Relaxed structures: Fm-3m Al(100) on Ia-3 In2O3(110)

9 cells of Al(100) on 1 of In2O3(110), with [01-2] along [1-1-1]; the film is strained by +4.2% and −1.8% in the plane and −1.1% along its normal. The learned potential PET-MAD placed the film on the substrate, for up to three pairs of terminations. DFT then relaxed up to 6 Å on each side of the interface, with the rest of the substrate held and the rest of the film rigid, and the same atoms of each slab alone.

The interface (Al54In48O72), relaxed in r2SCAN+rVV10:
174
Lattice="8.7904 0 0 -2.9301 8.2877 0 0 0 46.08" pbc="T T F"
O 0.902 1.306 6.923
O 0.32 7.02 6.915
O 5.418 1.057 7.023
In 4.798 3.086 7.139
O 3.664 4.838 7.093
In 7.545 1.299 7.223
O 6.845 3.385 7.169
In 1.691 5.518 7.188
O 5 7.516 7.212
In -1.684 7.495 7.361
In 4.213 0.156 8.539
O 0.865 4.147 8.503
O 3.604 2.319 8.659
In 1.469 2.082 8.837
O 6.551 5.867 8.791
In 4.423 6.233 8.779
O 2.29 6.598 8.935
In -1.246 4.022 9.087
O 2.134 0.012 9.19
O -0.659 1.901 9.221
In 1.678 5.042 10.424
O 5.002 0.757 10.479
O 3.889 4.952 10.499
O 5.015 7.529 10.483
In -1.663 6.976 10.649
In 4.196 2.835 10.686
O 1.969 2.919 10.814
O 6.278 3.258 10.751
O -0.416 5.165 10.8
In 7.112 1.171 10.91
O -0.69 8.175 12.113
O 1.973 6.181 12.177
In 4.199 6.355 12.196
In 4.395 0 12.437
O -0.429 2.224 12.373
In -1.465 4.144 12.437
O 6.29 6.064 12.5
In 1.661 1.933 12.677
O 3.887 2.107 12.696
O 6.55 0.113 12.76
In -1.269 7.113 13.99
O 6.29 3.129 14.067
O -0.429 5.049 14.131
O 3.887 5.387 14.071
In 7.522 1.314 14.231
In 1.661 5.458 14.231
O 1.973 3.35 14.331
O 0.853 0.757 14.394
O 0.853 7.533 14.391
In 4.199 3.247 14.472
O 3.783 8.286 15.702
In 7.129 4.283 15.785
O -2.24 6.439 15.766
O 3.62 1.735 15.961
In 1.465 2.072 16.025
In 4.395 6.216 16.025
O -0.69 2.408 16.089
O 5.007 4.146 16.349
O 2.24 5.992 16.285
In 1.661 8.149 16.266
In 7.522 0.897 17.579
O 0.957 0.794 17.72
O 2.077 3.387 17.656
O -0.853 4.899 17.66
In 4.199 2.83 17.819
In -1.662 6.974 17.819
O 0.429 7.383 17.919
O 5.431 1.015 17.983
O 4.903 7.044 17.979
In 1.269 5.319 18.06
O 5.17 4.031 19.291
O 7.833 2.037 19.354
In 1.269 2.211 19.373
In 4.395 0 19.614
In -1.465 4.144 19.614
O 2.501 6.368 19.55
O 3.36 1.92 19.678
O 0.69 4.257 19.937
In 4.592 6.077 19.854
O -1.973 6.25 19.873
O 0.957 1.243 21.248
In 4.592 2.969 21.168
O 0.429 7.272 21.245
O 5.431 0.905 21.308
In 7.522 1.314 21.408
In 1.661 5.458 21.408
O 4.903 7.494 21.508
O 6.713 3.389 21.568
O 3.783 4.901 21.572
In -1.661 7.391 21.649
O 0.856 4.144 22.907
In 4.202 0.135 22.951
O 3.654 2.277 22.974
O 6.524 5.884 23.145
In 1.495 2.079 23.181
In 4.371 6.208 23.202
O 2.242 6.564 23.234
O 8.128 1.845 23.438
In -1.269 4.011 23.439
O 2.075 0.007 23.531
In 1.66 5.071 24.733
O 4.992 0.749 24.916
O 3.915 4.886 24.88
In -1.739 6.99 24.933
In 4.258 2.826 25.02
O 4.888 7.45 24.95
In 7.1 1.128 25.101
O 6.368 3.22 25.149
O 2.018 2.911 25.163
O -0.459 5.194 25.173
O 2.037 6.337 26.328
O 2.076 0.006 26.447
O -0.462 1.681 26.702
In 4.118 6.121 26.686
In 1.298 8.194 26.783
In -1.39 4.202 26.851
O 6.309 6.192 26.921
In 1.664 2.232 27.075
O 4.1 2.067 27.183
Al -1.678 7.474 27.848
O 3.633 8.167 27.835
Al 7.899 0.998 28.285
Al 4.503 2.389 28.9
Al 1.043 4.068 29.228
Al 3.723 4.977 29.305
Al 7.072 3.296 29.384
Al 0.274 6.77 29.389
Al 2.79 7.678 29.353
Al 1.81 1.16 29.59
Al 3.871 0.424 31.208
Al 6.432 1.281 31.165
Al 2.858 3.143 31.207
Al 4.536 6.815 31.233
Al 0.165 2.241 31.262
Al 5.435 4.101 31.273
Al -0.735 4.98 31.271
Al 1.917 5.859 31.301
Al -1.705 7.596 31.318
Al 4.669 2.212 33.147
Al 8.22 0.361 33.184
Al 2.047 1.248 33.156
Al 7.244 3.106 33.193
Al 1.062 4.046 33.169
Al 3.666 4.966 33.217
Al 6.272 5.861 33.232
Al 0.103 6.822 33.22
Al 2.715 7.733 33.185
Al 3.837 0.361 35.204
Al 6.441 1.282 35.204
Al 0.255 2.203 35.204
Al 2.86 3.124 35.204
Al 5.464 4.045 35.204
Al -0.722 4.965 35.204
Al 1.883 5.886 35.204
Al 4.488 6.807 35.204
Al -1.698 7.728 35.204
Al 8.227 0.36 37.196
Al 2.041 1.281 37.196
Al 4.645 2.202 37.196
Al 7.25 3.122 37.196
Al 1.064 4.043 37.196
Al 3.669 4.964 37.196
Al 6.273 5.885 37.196
Al 0.087 6.806 37.196
Al 2.692 7.727 37.196
Al 3.832 0.358 39.208
Al 6.436 1.279 39.208
Al 0.25 2.2 39.208
Al 2.855 3.12 39.208
Al 5.46 4.041 39.208
Al -0.726 4.962 39.208
Al 1.878 5.883 39.208
Al 4.483 6.804 39.208
Al -1.703 7.725 39.208

The strained slab of Fm-3m Al(100) alone (Al54), relaxed in r2SCAN+rVV10:
54
Lattice="8.7904 0 0 -2.9301 8.2877 0 0 0 23.04" pbc="T T F"
Al 8.26 0.371 6.546
Al 2.075 1.292 6.546
Al 4.679 2.213 6.546
Al 7.284 3.134 6.546
Al 1.098 4.055 6.546
Al 3.702 4.976 6.546
Al 6.307 5.896 6.546
Al 0.121 6.817 6.546
Al 2.726 7.738 6.546
Al 3.866 0.372 8.54
Al 6.47 1.292 8.54
Al 0.284 2.213 8.54
Al 2.889 3.134 8.54
Al 5.494 4.055 8.54
Al -0.692 4.976 8.54
Al 1.912 5.897 8.54
Al 4.517 6.818 8.54
Al -1.669 7.738 8.54
Al 8.261 0.372 10.494
Al 2.076 1.293 10.494
Al 4.68 2.213 10.494
Al 7.285 3.134 10.494
Al 1.099 4.055 10.494
Al 3.703 4.976 10.494
Al 6.308 5.897 10.494
Al 0.122 6.818 10.494
Al 2.727 7.739 10.494
Al 3.868 0.372 12.52
Al 6.472 1.293 12.52
Al 0.286 2.214 12.52
Al 2.891 3.135 12.52
Al 5.495 4.056 12.52
Al -0.69 4.977 12.52
Al 1.914 5.897 12.52
Al 4.519 6.818 12.52
Al -1.667 7.739 12.52
Al 8.258 0.371 14.512
Al 2.072 1.292 14.512
Al 4.677 2.213 14.512
Al 7.281 3.134 14.512
Al 1.095 4.054 14.512
Al 3.7 4.975 14.512
Al 6.304 5.896 14.512
Al 0.119 6.817 14.512
Al 2.723 7.738 14.512
Al 3.863 0.369 16.524
Al 6.468 1.29 16.524
Al 0.282 2.211 16.524
Al 2.886 3.131 16.524
Al 5.491 4.052 16.524
Al -0.695 4.973 16.524
Al 1.909 5.894 16.524
Al 4.514 6.815 16.524
Al -1.672 7.736 16.524

The interface (Al54In48O72), relaxed in r2SCAN+rVV10:
174
Lattice="8.7904 0 0 -2.9301 8.2877 0 0 0 46.08" pbc="T T F"
O 5.238 4.043 6.918
O 7.971 2.082 6.976
O 3.271 1.745 7.148
O 2.665 6.654 7.147
In 1.256 2.319 7.216
In -1.455 4.167 7.338
In 1.458 8.286 7.331
O 0.714 4.318 7.43
In 4.649 6.015 7.507
O -2.014 6.248 7.451
In 4.574 2.972 8.659
O 0.418 7.234 8.845
O 5.415 0.959 8.903
O 0.979 1.196 8.94
In 1.666 5.467 8.92
In 7.533 1.316 8.994
O 3.728 4.884 9.149
O 4.901 7.501 9.143
O 6.699 3.355 9.225
In -1.678 7.342 9.24
O 0.862 4.142 10.44
O 3.621 2.295 10.499
In 4.191 0.141 10.576
O 6.532 5.861 10.743
In 1.471 2.06 10.837
In 4.378 6.213 10.803
O 2.234 6.554 10.839
O 8.112 1.843 11.071
In -1.255 3.996 11.053
O -0.832 8.263 11.124
In 1.661 5.041 12.344
O 5.007 0.755 12.425
O 5.007 7.531 12.422
O 3.887 4.938 12.485
In 4.199 2.83 12.585
In -1.662 6.974 12.585
O 1.973 2.9 12.745
O 6.29 3.239 12.685
O -0.429 5.159 12.749
In 7.129 1.175 12.826
O 1.973 6.181 14.12
In 4.199 6.355 14.139
O -0.69 8.175 14.056
O -0.429 2.224 14.316
In 4.395 0 14.379
In -1.465 4.144 14.379
O 6.29 6.064 14.443
In 1.661 1.933 14.62
O 3.887 2.107 14.639
O 6.55 0.113 14.703
In -1.269 7.113 15.933
O 6.29 3.129 16.01
O 3.887 5.387 16.014
O -0.429 5.049 16.074
In 7.522 1.314 16.174
In 1.661 5.458 16.174
O 0.853 0.757 16.337
O 1.973 3.35 16.274
O 0.853 7.533 16.334
In 4.199 3.247 16.415
O 3.783 8.286 17.645
In 7.129 4.283 17.727
O -2.24 6.439 17.709
O 3.62 1.735 17.904
In 1.465 2.072 17.968
O -0.69 2.408 18.032
In 4.395 6.216 17.968
O 2.24 5.992 18.228
In 1.661 8.149 18.209
O 5.007 4.146 18.291
In 7.522 0.897 19.522
O 2.077 3.387 19.599
O -0.853 4.899 19.603
O 0.957 0.794 19.663
In 4.199 2.83 19.762
In -1.662 6.974 19.762
O 5.431 1.015 19.926
O 4.903 7.044 19.922
O 0.429 7.383 19.862
In 1.269 5.319 20.003
O 5.17 4.031 21.233
O 7.833 2.037 21.297
In 1.269 2.211 21.316
O 2.501 6.368 21.493
In 4.395 0 21.557
O 3.36 1.92 21.621
In -1.465 4.144 21.557
In 4.592 6.077 21.797
O -1.973 6.25 21.816
O 0.69 4.257 21.88
In 4.582 2.957 23.105
O 0.952 1.27 23.216
O 0.435 7.29 23.21
O 5.415 0.913 23.296
In 7.505 1.332 23.314
In 1.631 5.463 23.335
O 4.928 7.512 23.427
O 6.704 3.407 23.536
O 3.746 4.873 23.484
In -1.641 7.407 23.573
In 4.185 0.136 24.94
O 0.82 4.185 24.904
O 3.618 2.274 24.969
In 4.417 6.21 25.003
O 6.622 5.922 25.144
In 1.426 2.084 25.157
O 2.254 6.587 25.192
O 8.05 1.799 25.393
In -1.283 4.012 25.414
O 2.07 0.037 25.486
O 3.887 4.859 26.572
In 1.708 5.111 26.7
O 4.882 7.291 26.848
O 4.967 0.667 27.009
In 4.128 2.762 26.981
O 6.319 3.297 27.045
In -1.639 7.062 26.995
In 7.165 1.071 27.123
O 1.694 2.88 27.192
O -0.343 5.218 27.373
Al 4.563 5.876 27.941
Al 6.351 4.066 28.712
Al 4.618 0.435 28.814
Al 1.247 2.428 28.876
Al -0.016 5.353 29.156
Al -0.968 8.123 29.379
Al 2.524 6.186 29.451
Al 7.471 1.451 29.632
Al 3.795 3.36 29.59
Al -0.733 3.51 31.065
Al -1.767 6.146 31.138
Al 2.889 1.508 31.249
Al 5.513 2.393 31.235
Al 1.815 4.246 31.156
Al 4.505 5.323 31.207
Al 0.834 7.121 31.239
Al 3.48 7.957 31.248
Al 0.304 0.535 31.361
Al 1.062 2.461 33.125
Al 3.67 3.422 33.124
Al 6.279 4.293 33.114
Al 0.054 5.24 33.128
Al 4.657 0.589 33.17
Al 7.256 1.566 33.176
Al 2.674 6.122 33.164
Al 5.279 7.044 33.207
Al -0.883 7.954 33.238
Al 0.24 0.612 35.17
Al 2.845 1.533 35.17
Al 5.449 2.454 35.17
Al -0.736 3.374 35.17
Al 1.868 4.295 35.17
Al 4.473 5.216 35.17
Al -1.713 6.137 35.17
Al 0.892 7.058 35.17
Al 3.496 7.979 35.17
Al 4.631 0.611 37.162
Al 7.235 1.532 37.162
Al 1.049 2.452 37.162
Al 3.654 3.373 37.162
Al 6.258 4.294 37.162
Al 0.073 5.215 37.162
Al 2.677 6.136 37.162
Al 5.282 7.057 37.162
Al -0.904 7.977 37.162
Al 0.236 0.609 39.174
Al 2.84 1.53 39.174
Al 5.445 2.45 39.174
Al -0.741 3.371 39.174
Al 1.864 4.292 39.174
Al 4.468 5.213 39.174
Al -1.718 6.134 39.174
Al 0.887 7.055 39.174
Al 3.491 7.975 39.174
